Relaxed point defects in SrMg3SnN4 (Cm)

Each is one defect in a periodic cell, named by the atoms that it adds and removes. Nearby atoms may have rearranged, and its site needn't be the most stable one. Unless it was free, the lattice is the bulk crystal's, which may come from another functional.

N in place of one Sr atom (Mg24N33Sn8Sr7, charge -4, atomic moments summing to 0.7 μB), loosely relaxed in r2SCAN:
72
Lattice="-5.9782 -6.9054 6.0836 5.9782 -6.9054 -6.0836 6.1037 -6.9054 6.105" pbc="T T T"
N 6.82 -8.608 -3.726
Sn 4.838 -8.608 -2.983
Mg 7.17 -10.345 -2.674
N 4.977 -10.435 -1.94
N 5.068 -6.904 -1.758
Mg 9.089 -12.163 -1.263
N 1.959 -12.066 -0.957
Mg 3.094 -10.389 -0.95
N 2.147 -8.57 -0.986
N 2.145 -5.233 -0.986
N 8.099 -10.409 -0.873
Mg 3.251 -6.902 -0.812
Sr 6.042 -12.088 -0.04
Sr 6.044 -8.611 0.209
N 3.757 -13.807 1.028
Mg 8.832 -13.811 0.989
Mg 2.519 -12.141 1.089
N 3.711 -10.443 1.082
Mg 8.616 -10.367 1.117
Mg 2.557 -8.695 1.106
Mg 2.555 -5.111 1.107
N 3.707 -6.902 1.314
N 9.472 -15.582 1.797
N 9.482 -12.04 1.794
N 6.909 -13.809 2.081
N 6.859 -10.41 2.099
N 0.901 -8.654 2.275
N 0.897 -5.15 2.273
N 0.847 -12.104 2.365
Sn 4.942 -13.808 2.69
Sn 4.893 -10.574 2.724
Sn -1.115 -8.666 2.74
Sn -1.119 -5.14 2.743
Mg 7.675 -15.504 3.119
Sn -1.138 -12.101 3.109
Mg 7.675 -12.116 3.119
Sn 4.823 -6.906 3.094
Mg 1.114 -6.903 3.269
Mg 1.195 -10.366 3.41
Mg 7.127 -8.703 3.355
Mg 1.183 -13.81 3.506
N 4.889 -8.895 3.802
N -1.138 -6.903 3.927
N 4.821 -15.407 3.98
N 4.821 -12.207 3.98
N -1.003 -10.273 4.145
Mg 3.116 -8.55 4.822
Mg -2.963 -6.906 5.024
Mg -2.884 -10.321 5.136
N -4.029 -8.649 5.131
N 1.858 -6.903 5.148
Mg 3.189 -15.52 5.188
Mg 3.186 -12.1 5.186
N 2.126 -10.301 5.21
N 2.015 -13.811 5.351
N 4.345 -6.91 5.459
Sr 6.242 -13.818 5.778
Sr 0.065 -8.624 6.042
Sr 5.779 -18.564 6.137
Sr 5.784 -9.156 6.134
Sr 0.061 -12.108 6.296
N -2.272 -10.266 7.169
Mg 2.633 -10.348 7.2
Mg -3.464 -8.564 7.173
N 3.727 -15.544 7.287
Mg 2.626 -13.808 7.329
N 3.729 -12.071 7.284
N 0.876 -10.304 8.18
N 0.836 -13.806 8.374
Sn -1.088 -10.136 8.811
Mg 1.155 -12.004 9.437
N -1.099 -11.82 9.882

N in place of one Mg atom (Mg23N33Sn8Sr8, charge +1), loosely relaxed in r2SCAN:
72
Lattice="-5.9782 -6.9054 6.0836 5.9782 -6.9054 -6.0836 6.1037 -6.9054 6.105" pbc="T T T"
N 6.757 -8.665 -3.927
Sn 4.773 -8.576 -3.248
Mg 7.126 -10.372 -2.761
N 4.844 -10.342 -2.055
N 5.056 -6.911 -2.044
N 2.042 -8.075 -1.101
N 2.108 -5.653 -1.138
Mg 9.136 -12.092 -0.984
N 1.972 -12.002 -0.857
Mg 3.164 -10.368 -0.905
N 7.982 -10.383 -0.91
N 2.079 -6.854 -0.536
Sr 6.078 -12.08 -0.041
Sr 5.918 -8.545 -0.021
Sr 0.045 -13.811 0.062
Mg 8.597 -13.816 1.087
Mg 2.536 -12.022 1.147
Mg 8.573 -10.34 1.107
N 3.67 -10.243 1.132
Mg 2.584 -8.409 1.122
Mg 2.593 -5.406 1.129
N 3.571 -13.814 1.172
N 9.74 -12.075 1.164
N 3.96 -6.911 1.289
N 6.745 -13.81 2.024
N 0.776 -8.622 2.136
N 0.78 -5.196 2.132
N 0.774 -12.059 2.159
N 6.857 -10.376 2.216
Sn 4.788 -13.81 2.77
Sn -1.214 -12.148 2.838
Sn 4.854 -10.323 2.801
Sn -1.218 -8.652 2.815
Sn -1.212 -5.166 2.809
Sn 4.989 -6.909 2.973
Mg 7.149 -15.441 3.226
Mg 7.155 -12.169 3.205
Mg 1.166 -13.815 3.335
Mg 1.138 -10.352 3.33
Mg 7.23 -8.687 3.419
Mg 1.109 -6.91 3.351
N 4.95 -15.533 4.016
N 4.95 -12.085 4.013
N -1.137 -10.383 4.032
N -1.127 -6.907 4.032
N 4.994 -8.685 4.135
Mg 3.113 -15.56 5.077
Mg 3.112 -12.064 5.081
Mg 3.152 -8.63 5.098
Mg -2.908 -6.91 5.138
N 2.043 -13.813 5.197
Mg -2.833 -10.389 5.174
N 1.998 -10.338 5.18
N -4 -8.726 5.221
N 2.021 -6.907 5.163
Sr 0.09 -8.645 6.048
Sr -0.063 -12.177 6.064
Sr 5.939 -17.368 6.205
Sr 5.681 -13.818 6.2
Sr 5.939 -10.255 6.196
N 3.805 -15.535 7.199
Mg 2.589 -13.811 7.223
N 3.805 -12.089 7.198
N -2.298 -10.479 7.222
Mg 2.595 -10.377 7.197
Mg -3.438 -8.705 7.224
N 3.77 -8.646 7.245
N 0.888 -10.332 8.319
N 1.005 -13.811 8.464
Sn -1.12 -10.391 8.893
Mg 1.25 -12.031 9.506
N -0.98 -12.039 10.219

N in place of one Mg atom (Mg23N33Sn8Sr8, charge +3), loosely relaxed in r2SCAN:
72
Lattice="-5.9782 -6.9054 6.0836 5.9782 -6.9054 -6.0836 6.1037 -6.9054 6.105" pbc="T T T"
Sr 5.951 -6.908 -6
N 6.679 -8.599 -3.833
Sn 4.712 -8.677 -3.243
Mg 7.086 -10.366 -2.716
N 4.887 -10.404 -2.059
N 4.21 -6.905 -2.01
N 2.941 -6.901 -1.449
N 2.357 -8.082 -1.178
N 2.363 -5.716 -1.181
Mg 9.111 -12.091 -0.998
Mg 3.204 -10.388 -0.929
N 7.986 -10.368 -0.892
N 1.939 -11.988 -0.827
Sr 6.095 -12.064 -0.038
Sr 6.024 -8.594 0.065
Mg 8.582 -13.811 1.094
N 3.704 -10.287 1.13
Mg 8.578 -10.335 1.122
N 9.731 -12.074 1.158
Mg 2.47 -11.969 1.165
Mg 2.651 -8.493 1.173
N 3.884 -6.906 1.249
Mg 2.654 -5.317 1.175
N 3.337 -13.813 1.451
N 6.767 -13.81 2.099
N 0.811 -8.621 2.095
N 0.813 -5.191 2.095
N 0.702 -12.119 2.249
N 6.861 -10.358 2.225
Sn 4.806 -13.81 2.826
Sn -1.265 -12.04 2.839
Sn 4.859 -10.342 2.821
Sn -1.189 -8.6 2.779
Sn -1.188 -5.209 2.778
Sn 4.939 -6.905 2.935
Mg 1.521 -13.812 3.16
Mg 7.147 -15.491 3.257
Mg 7.146 -12.128 3.257
Mg 1.172 -6.906 3.324
Mg 1.111 -10.352 3.367
Mg 7.208 -8.662 3.434
N -1.089 -10.313 4.023
N 5.018 -15.545 4.073
N 5.018 -12.078 4.074
N 4.968 -8.67 4.113
N -1.145 -6.905 4.059
Mg 3.141 -15.546 5.104
Mg 3.141 -12.077 5.104
Mg 3.134 -8.626 5.086
N 1.974 -13.812 5.173
Mg -2.774 -10.335 5.153
N 2.008 -10.35 5.192
Mg -2.952 -6.907 5.18
N 2.004 -6.906 5.172
N -4.038 -8.733 5.255
Sr 0.117 -8.655 6.046
Sr 0.045 -12.124 6.149
Sr 5.84 -17.376 6.162
Sr 5.931 -13.811 6.151
Sr 5.841 -10.246 6.163
N 3.816 -15.533 7.183
Mg 2.615 -13.811 7.224
N 3.816 -12.089 7.183
N -2.271 -10.429 7.214
Mg 2.599 -10.381 7.207
Mg -3.509 -8.75 7.248
N 3.753 -8.643 7.243
N 0.883 -10.358 8.312
N 0.957 -13.812 8.406
Sn -1.118 -10.377 8.906
Mg 1.229 -12.056 9.519
N -1.01 -12.049 10.2

N in place of one Mg atom (Mg23N33Sn8Sr8, charge -1, atomic moments summing to 1.3 μB), loosely relaxed in r2SCAN:
72
Lattice="-5.9782 -6.9054 6.0836 5.9782 -6.9054 -6.0836 6.1037 -6.9054 6.105" pbc="T T T"
N 6.693 -8.858 -4.147
Sn 4.86 -8.581 -3.321
Mg 7.099 -10.357 -2.751
N 4.853 -10.341 -2.059
N 4.748 -6.91 -2.049
Mg 3.066 -10.36 -0.993
Mg 3.016 -6.907 -0.995
N 1.971 -12.099 -0.929
Mg 9.104 -12.099 -0.915
N 7.952 -10.343 -0.881
N 1.905 -8.641 -0.868
N 1.9 -5.175 -0.865
Sr 5.909 -8.654 -0.058
Sr 5.998 -12.099 0.03
Sr 0.006 -6.909 0.033
Sr 0.053 -13.818 0.064
N 3.776 -13.815 1.068
Mg 2.538 -12.114 1.133
N 3.725 -10.358 1.114
Mg 2.533 -8.64 1.126
N 3.712 -6.909 1.119
Mg 2.534 -5.176 1.127
Mg 8.554 -13.812 1.185
N 9.681 -12.084 1.19
Mg 8.562 -10.353 1.158
N 0.713 -11.865 1.939
N 6.801 -13.814 2.247
N 6.826 -10.348 2.223
N 0.809 -8.598 2.219
N 0.812 -5.216 2.224
Sn 4.782 -13.817 2.829
Sn -1.119 -12.143 2.767
Sn 4.833 -10.352 2.805
Sn -1.187 -8.658 2.793
Sn 4.821 -6.91 2.811
Sn -1.185 -5.154 2.794
Mg 1.122 -10.361 3.329
Mg 7.155 -15.542 3.386
Mg 7.152 -12.088 3.389
Mg 7.146 -8.629 3.39
Mg 1.105 -6.908 3.4
N 4.944 -15.563 4.039
N 4.936 -12.068 4.037
N -1.127 -10.378 4.021
N 4.891 -8.631 4.039
N -1.134 -6.907 3.985
N 2.391 -13.837 4.193
Mg 3.205 -15.638 5.127
Mg 3.195 -11.995 5.125
Mg -2.913 -10.363 5.09
Mg -2.879 -6.909 5.089
N 1.974 -10.376 5.199
N -4.005 -8.625 5.154
Mg 3.124 -8.621 5.169
N 1.953 -6.906 5.242
N 1.887 -13.797 5.396
Sr -0.071 -12.05 6.026
Sr 6.105 -17.281 6.095
Sr 6.098 -10.343 6.098
Sr 0.016 -8.604 6.115
N 3.773 -15.525 7.208
N 3.779 -12.098 7.207
N -2.248 -10.365 7.198
Mg 2.585 -10.368 7.239
Mg -3.438 -8.611 7.215
N 3.699 -8.635 7.274
Mg 2.638 -13.81 7.377
N 0.844 -13.814 8.3
N 0.85 -10.376 8.302
Sn -1.141 -10.37 8.89
Mg 1.169 -12.092 9.473
N -1.085 -12.095 10.123

N in place of one Mg atom (Mg23N33Sn8Sr8, charge -3), loosely relaxed in r2SCAN:
72
Lattice="-5.9782 -6.9054 6.0836 5.9782 -6.9054 -6.0836 6.1037 -6.9054 6.105" pbc="T T T"
N 6.607 -8.885 -4.195
Sn 4.81 -8.583 -3.327
Mg 7.111 -10.358 -2.788
N 4.723 -6.904 -2.07
N 4.85 -10.328 -2.029
Mg 3.025 -6.908 -0.97
N 1.976 -12.105 -0.927
Mg 9.077 -12.112 -0.917
Mg 3.077 -10.367 -0.925
N 7.978 -10.335 -0.93
N 1.921 -8.644 -0.848
N 1.923 -5.17 -0.849
Sr 6.076 -8.601 -0.169
Sr 0.021 -13.807 0.015
Sr 5.943 -12.125 0.13
Sr -0.021 -6.903 0.052
N 3.819 -13.812 1.063
Mg 8.569 -10.326 1.107
Mg 2.535 -8.631 1.149
N 3.709 -6.906 1.122
Mg 2.536 -5.181 1.15
Mg 8.481 -13.815 1.221
Mg 2.501 -12.169 1.228
N 9.607 -12.095 1.202
N 3.644 -10.389 1.204
N 0.63 -11.833 1.889
N 6.83 -10.325 2.179
N 0.808 -8.581 2.239
N 0.809 -5.233 2.237
N 6.717 -13.813 2.299
Sn -1.167 -12.132 2.754
Sn 4.847 -10.313 2.83
Sn -1.189 -8.665 2.834
Sn 4.871 -6.908 2.77
Sn -1.188 -5.151 2.832
Sn 4.611 -13.811 2.991
Mg 1.133 -10.363 3.297
Mg 7.119 -15.545 3.411
Mg 7.119 -12.081 3.41
Mg 7.211 -8.621 3.351
Mg 1.07 -6.907 3.442
N 2.567 -13.815 3.862
N 4.895 -8.578 4.049
N -1.12 -6.907 4.023
N 5.042 -15.688 4.115
N 5.042 -11.939 4.117
N -1.125 -10.392 4.062
Mg 3.159 -15.544 4.985
Mg 3.161 -12.083 4.995
Mg -2.864 -6.908 5.132
Mg -2.9 -10.351 5.161
N 2 -10.384 5.155
N -4.003 -8.615 5.157
Mg 3.102 -8.609 5.167
N 2.038 -13.814 5.314
N 1.914 -6.908 5.278
Sr 0.103 -12.141 5.907
Sr 6.082 -17.247 6.08
Sr 6.085 -10.371 6.075
Sr -0.028 -8.619 6.212
N 3.806 -15.545 7.243
Mg 2.682 -13.815 7.245
N 3.81 -12.086 7.238
Mg 2.592 -10.398 7.191
N -2.336 -10.327 7.29
N 3.632 -8.628 7.285
Mg -3.478 -8.547 7.315
N 0.892 -13.813 8.251
N 0.854 -10.395 8.265
Sn -1.13 -10.411 8.913
Mg 1.231 -12.1 9.436
N -1.086 -12.144 10.133

N in place of one Mg atom (Mg23N33Sn8Sr8, charge -5), loosely relaxed in r2SCAN:
72
Lattice="-5.9782 -6.9054 6.0836 5.9782 -6.9054 -6.0836 6.1037 -6.9054 6.105" pbc="T T T"
N 6.875 -8.717 -3.811
Sn 4.828 -8.651 -3.278
N 2.94 -4.833 -2.912
Mg 7.126 -10.418 -2.615
N 4.979 -6.981 -2.054
N 4.862 -10.391 -2.028
Mg 2.963 -6.654 -1.363
Mg 3.023 -3.607 -1.246
N 2.013 -8.559 -1.095
Mg 3.067 -10.359 -1.014
Mg 9.218 -12.204 -0.903
N 1.907 -12.091 -0.927
N 7.973 -10.5 -0.761
N 1.505 -5.247 -0.663
Sr 6.016 -8.745 0.033
Sr 6.234 -12.26 0.057
Mg 2.52 -8.509 0.927
N 3.732 -6.857 1.027
N 3.554 -13.855 1.096
Mg 2.48 -12.088 1.111
N 3.539 -10.302 1.102
Mg 2.458 -5.202 1.109
Mg 8.716 -10.64 1.375
N 0.778 -8.589 2.037
N 6.605 -13.841 2.145
N 6.633 -10.367 2.104
N 0.804 -5.171 2.309
N 0.956 -12.106 2.428
Sn -1.158 -12.083 2.669
Sn 4.798 -6.938 2.737
Sn 4.684 -13.873 2.78
Sn 4.694 -10.372 2.771
Sn -1.184 -8.672 2.829
Sn -1.19 -5.195 2.823
Mg 7.239 -15.469 3.201
Mg 7.106 -12.111 3.335
Mg 7.12 -8.713 3.318
Mg 1.14 -6.937 3.281
Mg 1.16 -13.89 3.416
Mg 1.183 -10.292 3.382
N 4.773 -15.621 4.028
N 4.745 -12.115 3.96
N 4.874 -8.634 4
N -1.157 -6.909 4.024
N -0.832 -10.198 4.166
N 2.009 -6.944 5.045
Mg 3.06 -12.137 5.099
N -4.055 -8.71 5.109
Mg -2.936 -6.95 5.098
N 2.086 -10.344 5.227
Mg 3.097 -15.684 5.261
N 2.01 -13.908 5.262
Mg 3.19 -8.552 5.278
Sr -0.071 -12.104 5.925
Sr 6.089 -17.189 5.988
Sr 5.971 -13.803 6.046
Sr 6.028 -10.358 6.1
Sr 0.2 -8.62 6.071
Sr 6.025 -6.918 6.084
N 4.516 -18.864 6.766
N -2.257 -10.437 7.114
Mg -3.454 -8.743 7.111
N 3.785 -12.194 7.235
Mg 2.665 -10.434 7.206
N 4.021 -8.899 7.165
N 3.664 -15.617 7.346
Mg 2.575 -13.87 7.25
N 0.846 -13.853 8.304
N 0.895 -10.362 8.272
Sn -1.142 -10.374 8.801
Mg 1.129 -12.115 9.437
N -1.068 -12.104 9.952

N in place of one Mg atom (Mg23N33Sn8Sr8, charge +2, atomic moments summing to 0.7 μB), loosely relaxed in r2SCAN:
72
Lattice="-5.9782 -6.9054 6.0836 5.9782 -6.9054 -6.0836 6.1037 -6.9054 6.105" pbc="T T T"
Sr 5.948 -6.906 -5.987
N 6.672 -8.601 -3.845
Sn 4.692 -8.629 -3.224
Mg 7.068 -10.361 -2.723
N 4.881 -10.396 -2.073
N 4.301 -6.906 -1.85
N 2.985 -6.905 -1.343
N 2.35 -5.68 -1.151
N 2.348 -8.13 -1.15
Mg 9.114 -12.084 -1.001
N 7.976 -10.365 -0.897
Mg 3.181 -10.336 -0.948
N 1.951 -11.981 -0.836
Sr 6.09 -12.054 -0.043
Sr 5.985 -8.574 0.041
Mg 8.586 -13.811 1.079
N 9.746 -12.071 1.14
N 3.719 -10.293 1.127
Mg 8.573 -10.339 1.121
Mg 2.642 -8.495 1.112
Mg 2.642 -5.316 1.112
Mg 2.473 -11.963 1.155
N 3.856 -6.905 1.296
N 3.326 -13.811 1.46
N 6.762 -13.811 2.074
N 0.808 -8.625 2.086
N 0.808 -5.186 2.086
N 0.693 -12.116 2.238
N 6.869 -10.373 2.234
Sn 4.814 -13.811 2.821
Sn 4.87 -10.346 2.818
Sn -1.189 -8.603 2.777
Sn -1.189 -5.208 2.777
Sn -1.287 -12.088 2.86
Sn 4.936 -6.906 2.95
Mg 1.525 -13.811 3.147
Mg 7.175 -15.472 3.277
Mg 7.175 -12.15 3.277
Mg 1.195 -6.906 3.297
Mg 1.09 -10.357 3.361
Mg 7.205 -8.671 3.433
N -1.097 -10.321 4.011
N 5.005 -15.539 4.071
N 5.006 -12.082 4.07
N 4.978 -8.678 4.122
N -1.151 -6.906 4.055
Mg 3.138 -15.544 5.108
Mg 3.138 -12.078 5.108
Mg -2.797 -10.382 5.136
Mg 3.136 -8.633 5.083
N 1.97 -13.811 5.168
N 1.998 -10.352 5.187
N -4.026 -8.737 5.247
Mg -2.959 -6.906 5.165
N 2.01 -6.906 5.155
Sr 0.111 -8.663 6.041
Sr 5.988 -13.811 6.123
Sr 0.006 -12.143 6.125
Sr 5.845 -17.377 6.176
Sr 5.845 -10.245 6.175
N 3.806 -15.534 7.186
Mg 2.609 -13.811 7.223
N 3.806 -12.088 7.186
N -2.259 -10.423 7.211
Mg 2.595 -10.378 7.204
Mg -3.505 -8.754 7.238
N 3.768 -8.646 7.223
N 0.891 -10.343 8.318
N 0.956 -13.811 8.415
Sn -1.108 -10.37 8.902
Mg 1.227 -12.045 9.517
N -0.999 -12.04 10.206

N in place of one Mg atom (Mg23N33Sn8Sr8, charge -2, atomic moments summing to 0.7 μB), loosely relaxed in r2SCAN:
72
Lattice="-5.9782 -6.9054 6.0836 5.9782 -6.9054 -6.0836 6.1037 -6.9054 6.105" pbc="T T T"
N 6.634 -8.87 -4.193
Sn 4.829 -8.584 -3.326
Mg 7.112 -10.341 -2.766
N 4.75 -6.908 -2.053
N 4.857 -10.328 -2.042
Mg 3.076 -10.35 -0.971
Mg 3.027 -6.902 -0.982
N 1.977 -12.092 -0.934
Mg 9.09 -12.114 -0.913
N 7.947 -10.369 -0.88
N 1.913 -8.637 -0.864
N 1.909 -5.173 -0.859
Sr 6.01 -8.617 -0.126
Sr 0.03 -13.83 0.037
Sr 0.003 -6.916 0.041
Sr 5.968 -12.096 0.085
N 3.779 -13.819 1.068
Mg 2.529 -12.127 1.148
N 3.693 -10.366 1.15
Mg 2.536 -8.632 1.132
N 3.706 -6.904 1.119
Mg 2.534 -5.176 1.137
Mg 8.503 -13.805 1.214
N 9.666 -12.099 1.195
Mg 8.561 -10.363 1.157
N 0.702 -11.858 1.938
N 6.826 -10.334 2.213
N 0.8 -8.586 2.216
N 0.816 -5.219 2.237
N 6.724 -13.802 2.271
Sn -1.127 -12.141 2.764
Sn 4.835 -10.323 2.819
Sn -1.198 -8.663 2.806
Sn 4.847 -6.899 2.785
Sn -1.183 -5.144 2.813
Sn 4.643 -13.792 2.935
Mg 1.127 -10.348 3.317
Mg 7.121 -15.528 3.396
Mg 7.109 -12.087 3.409
Mg 7.18 -8.618 3.364
Mg 1.084 -6.907 3.424
N -1.128 -10.384 4.032
N 4.89 -8.591 4.043
N -1.13 -6.908 3.995
N 5.001 -15.614 4.077
N 2.555 -14.022 4.068
N 4.985 -11.985 4.091
Mg 3.202 -15.662 5.11
Mg 3.171 -12.046 5.071
Mg -2.908 -10.36 5.116
N -4.003 -8.619 5.147
Mg -2.873 -6.907 5.103
N 1.991 -10.37 5.174
Mg 3.11 -8.606 5.173
N 2.007 -13.76 5.326
N 1.925 -6.907 5.266
Sr 0.047 -12.087 5.964
Sr 6.108 -17.282 6.079
Sr 6.085 -10.376 6.08
Sr -0.017 -8.589 6.18
N 3.772 -15.542 7.22
N 3.794 -12.085 7.228
Mg 2.589 -10.375 7.215
N -2.294 -10.344 7.238
Mg -3.468 -8.588 7.247
Mg 2.652 -13.805 7.291
N 3.65 -8.62 7.288
N 0.868 -13.804 8.267
N 0.851 -10.381 8.28
Sn -1.135 -10.379 8.895
Mg 1.204 -12.09 9.447
N -1.088 -12.109 10.123

N in place of one Mg atom (Mg23N33Sn8Sr8, charge -4, atomic moments summing to 0.8 μB), loosely relaxed in r2SCAN:
72
Lattice="-5.9782 -6.9054 6.0836 5.9782 -6.9054 -6.0836 6.1037 -6.9054 6.105" pbc="T T T"
N 6.875 -8.718 -3.824
Sn 4.836 -8.654 -3.294
N 2.885 -4.918 -2.876
Mg 7.127 -10.431 -2.649
N 4.857 -10.397 -2.047
N 4.989 -6.99 -2.043
Mg 3.011 -6.743 -1.304
Mg 3.054 -3.561 -1.236
N 1.989 -8.568 -1.065
Mg 3.062 -10.364 -1.014
Mg 9.191 -12.198 -0.882
N 1.894 -12.091 -0.915
N 7.957 -10.494 -0.784
N 1.644 -5.211 -0.751
Sr 11.983 -13.787 0.028
Sr 6.202 -12.269 0.033
Sr 6.022 -8.751 0.017
N 10.377 -11.922 0.795
Mg 2.519 -8.534 0.954
N 3.716 -6.865 1.042
N 3.552 -13.849 1.102
Mg 2.485 -12.088 1.111
N 3.551 -10.311 1.108
Mg 2.513 -5.18 1.1
Mg 8.671 -10.609 1.362
N 0.767 -8.597 2.036
N 6.594 -13.862 2.127
N 6.645 -10.368 2.102
N 0.787 -5.178 2.201
N 0.946 -12.111 2.405
Sn -1.141 -12.081 2.748
Sn 4.679 -13.884 2.784
Sn 4.704 -10.369 2.776
Sn -1.188 -8.658 2.818
Sn 4.79 -6.93 2.754
Sn -1.2 -5.192 2.8
Mg 7.212 -15.476 3.223
Mg 7.048 -12.146 3.29
Mg 7.114 -8.695 3.313
Mg 1.149 -6.926 3.25
Mg 1.171 -13.892 3.408
Mg 1.184 -10.299 3.378
N 4.798 -15.619 4.049
N 4.793 -12.117 3.974
N 4.882 -8.633 4
N -1.156 -6.902 4.014
N -0.868 -10.235 4.126
N 2.002 -6.937 5.022
Mg 3.085 -12.13 5.1
N -4.051 -8.704 5.107
Mg -2.939 -6.94 5.1
Mg 3.096 -15.681 5.25
N 2.024 -13.898 5.249
N 2.078 -10.345 5.222
Mg 3.183 -8.549 5.264
Sr 6.074 -17.206 6.027
Sr 6.008 -13.785 6.043
Sr -0.012 -12.115 5.982
Sr 6.036 -10.323 6.076
Sr 0.193 -8.625 6.073
N -2.233 -10.416 7.129
N 4.042 -8.89 7.14
Mg -3.449 -8.732 7.115
Mg 2.573 -13.866 7.242
N 3.779 -12.19 7.22
Mg 2.672 -10.42 7.204
N 3.646 -15.617 7.35
N 0.831 -13.838 8.286
N 0.898 -10.371 8.278
Sn -1.135 -10.378 8.829
Mg 1.135 -12.117 9.446
N -1.068 -12.106 10.002

N in place of one Sn atom (Mg24N33Sn7Sr8, charge +1), loosely relaxed in r2SCAN:
72
Lattice="-5.9782 -6.9054 6.0836 5.9782 -6.9054 -6.0836 6.1037 -6.9054 6.105" pbc="T T T"
N 6.79 -8.614 -3.892
Sn 4.757 -8.62 -3.281
Mg 7.135 -10.337 -2.7
N 4.833 -10.378 -2.12
N 4.863 -6.907 -2.047
Mg 3.062 -10.34 -1.017
Mg 3.08 -6.889 -0.974
Mg 9.089 -12.101 -0.944
N 1.943 -8.597 -0.934
N 1.896 -5.158 -0.878
N 1.95 -12.098 -0.847
N 7.921 -10.379 -0.836
Sr 5.983 -12.043 -0.112
Sr -0.017 -13.778 0.024
Sr -0.043 -10.356 0.043
Sr 6.05 -8.603 -0.013
Sr 0.093 -3.391 0.125
Mg 8.545 -13.829 1.127
N 3.721 -10.339 1.057
Mg 2.542 -8.602 1.086
N 3.775 -6.906 1.108
Mg 2.564 -5.198 1.145
Mg 2.57 -12.057 1.167
N 9.65 -12.118 1.235
Mg 8.56 -10.356 1.156
N 4.077 -13.628 1.615
N 6.362 -13.711 2.226
N 0.805 -12.111 2.21
N 0.827 -8.642 2.213
N 6.836 -10.358 2.257
N 0.879 -5.167 2.272
N 5.064 -13.289 2.43
Sn 4.831 -10.332 2.725
Sn -1.136 -5.185 2.708
Sn -1.2 -12.086 2.822
Sn -1.171 -8.644 2.798
Sn 4.885 -6.932 2.803
Mg 1.11 -13.823 3.407
Mg 7.144 -12.051 3.405
Mg 1.143 -10.369 3.371
Mg 7.18 -8.662 3.432
Mg 1.138 -6.925 3.387
Mg 6.939 -15.579 3.458
N 4.885 -12.417 3.529
N 4.931 -8.685 4.043
N -1.136 -6.883 3.994
N -1.095 -10.362 4.058
N 5.018 -15.812 4.284
Mg -3.011 -6.872 4.795
Mg 3.153 -12.201 4.974
Mg 3.175 -15.583 5.111
Mg 3.14 -8.654 5.131
N 1.974 -13.861 5.237
N 2.084 -10.428 5.155
Mg -2.874 -10.346 5.159
N -3.977 -8.575 5.27
N 1.929 -6.936 5.268
Sr 5.984 -13.909 5.947
Sr 0.076 -12.09 6.119
Sr -0.002 -8.684 6.147
N 3.921 -12.113 7.063
Mg 2.642 -13.816 7.212
Mg 2.644 -10.421 7.181
N -2.268 -10.328 7.241
N 3.763 -15.56 7.27
Mg -3.334 -8.56 7.295
N 3.715 -8.624 7.255
N 0.854 -10.369 8.25
N 0.943 -13.814 8.384
Sn -1.171 -10.363 8.965
Mg 1.138 -12.049 9.504
N -1.077 -12.17 10.141

N in place of one Sn atom (Mg24N33Sn7Sr8, charge -1), loosely relaxed in r2SCAN:
72
Lattice="-5.9782 -6.9054 6.0836 5.9782 -6.9054 -6.0836 6.1037 -6.9054 6.105" pbc="T T T"
N 6.805 -8.594 -3.876
Sn 4.776 -8.616 -3.287
Mg 7.127 -10.337 -2.716
N 4.864 -10.35 -2.077
N 4.876 -6.905 -2.051
Mg 9.119 -12.082 -0.966
Mg 3.09 -10.347 -0.981
Mg 3.082 -6.906 -0.989
N 2.002 -12.122 -0.86
N 7.952 -10.364 -0.867
N 1.957 -8.621 -0.944
N 1.959 -5.19 -0.946
Sr 5.997 -12.032 -0.053
Sr 0 -10.35 0.022
Sr -0.001 -3.464 0.016
Sr 6.044 -8.633 0.055
N 4.221 -13.81 1.074
Mg 8.496 -13.811 1.085
Mg 2.533 -8.61 1.091
N 3.734 -6.906 1.111
Mg 2.533 -5.202 1.09
Mg 2.603 -12.097 1.158
N 9.683 -12.121 1.184
N 3.707 -10.357 1.154
Mg 8.557 -10.369 1.15
N 6.412 -13.811 1.964
N 5.039 -13.81 2.148
N 0.829 -12.123 2.209
N 6.809 -10.359 2.198
N 0.829 -8.663 2.208
N 0.829 -5.147 2.207
Sn -1.2 -12.099 2.796
Sn -1.169 -8.641 2.755
Sn 4.843 -6.9 2.809
Sn -1.169 -5.171 2.756
Sn 4.81 -10.378 2.888
Mg 1.135 -6.905 3.336
Mg 6.944 -15.555 3.443
Mg 1.115 -13.812 3.435
Mg 6.941 -12.064 3.443
Mg 1.149 -10.38 3.369
Mg 7.163 -8.643 3.394
N -1.114 -10.366 4.007
N 4.931 -8.579 4.048
N -1.086 -6.906 3.959
N 5.032 -15.816 4.315
N 5.03 -11.811 4.318
Mg -2.861 -6.905 4.97
Mg 3.174 -15.558 5.108
Mg 3.172 -12.064 5.111
Mg -2.89 -10.368 5.1
Mg 3.143 -8.635 5.116
N 2.003 -13.811 5.245
N 1.972 -10.352 5.218
N -3.977 -8.592 5.223
N 1.992 -6.907 5.178
Sr 5.856 -13.811 5.828
Sr 0.018 -8.685 6.032
Sr 0.065 -12.082 6.142
Sr 6.094 -6.904 6.076
Mg 2.598 -13.811 7.234
N -2.274 -10.358 7.234
Mg 2.578 -10.346 7.235
Mg -3.377 -8.618 7.241
N 3.725 -15.546 7.263
N 3.724 -12.076 7.266
N 3.706 -8.596 7.267
N 0.875 -13.811 8.323
N 0.831 -10.356 8.285
Sn -1.172 -10.344 8.966
Mg 1.183 -12.074 9.479
N -1.048 -12.133 10.137
